Relaxed crystal structures

BaPdPb (Pnma), relaxed in r2SCAN:
{"group": "Pnma", "cell": {"a": 7.994, "b": 5.046, "c": 8.377}, "sites": [["Ba", "4c", 0.0383, 0.25, 0.6719], ["Pd", "4c", 0.2975, 0.25, 0.3846], ["Pb", "4c", 0.1495, 0.25, 0.0715]]}

CsPd2Pb2 (I4/mmm), relaxed in r2SCAN:
{"group": "I4/mmm", "cell": {"a": 4.605, "c": 14.772}, "sites": [["Cs", "2a", 0, 0, 0], ["Pd", "4d", 0, 0.5, 0.25], ["Pb", "4e", 0, 0, 0.3469]]}

KPdPb (Pnma), relaxed in r2SCAN:
{"group": "Pnma", "cell": {"a": 8.32, "b": 4.738, "c": 8.104}, "sites": [["K", "4c", 0.0201, 0.25, 0.6553], ["Pd", "4c", 0.3124, 0.25, 0.3773], ["Pb", "4c", 0.1464, 0.25, 0.0687]]}

KPd5Pb3 (P4/mmm), relaxed in r2SCAN:
{"group": "P4/mmm", "cell": {"a": 4.072, "c": 12.162}, "sites": [["K", "1a", 0, 0, 0], ["Pb", "2h", 0.5, 0.5, 0.1786], ["Pd", "4i", 0, 0.5, 0.3306], ["Pb", "1d", 0.5, 0.5, 0.5], ["Pd", "1b", 0, 0, 0.5]]}

KPd5Pb3 (P4/mmm), relaxed in r2SCAN:
{"group": "P4/mmm", "cell": {"a": 4.04, "c": 12.566}, "sites": [["K", "1a", 0, 0, 0], ["Pb", "2h", 0.5, 0.5, 0.1879], ["Pd", "4i", 0, 0.5, 0.3357], ["Pd", "1d", 0.5, 0.5, 0.5], ["Pb", "1b", 0, 0, 0.5]]}

CsPd5Pb3 (P4/mmm), relaxed in r2SCAN:
{"group": "P4/mmm", "cell": {"a": 4.059, "c": 13.244}, "sites": [["Cs", "1a", 0, 0, 0], ["Pb", "2h", 0.5, 0.5, 0.2058], ["Pd", "4i", 0, 0.5, 0.3452], ["Pd", "1d", 0.5, 0.5, 0.5], ["Pb", "1b", 0, 0, 0.5]]}

RbPd5Pb3 (P4/mmm), relaxed in r2SCAN:
{"group": "P4/mmm", "cell": {"a": 4.049, "c": 12.895}, "sites": [["Rb", "1a", 0, 0, 0], ["Pb", "2h", 0.5, 0.5, 0.1968], ["Pd", "4i", 0, 0.5, 0.3405], ["Pd", "1d", 0.5, 0.5, 0.5], ["Pb", "1b", 0, 0, 0.5]]}
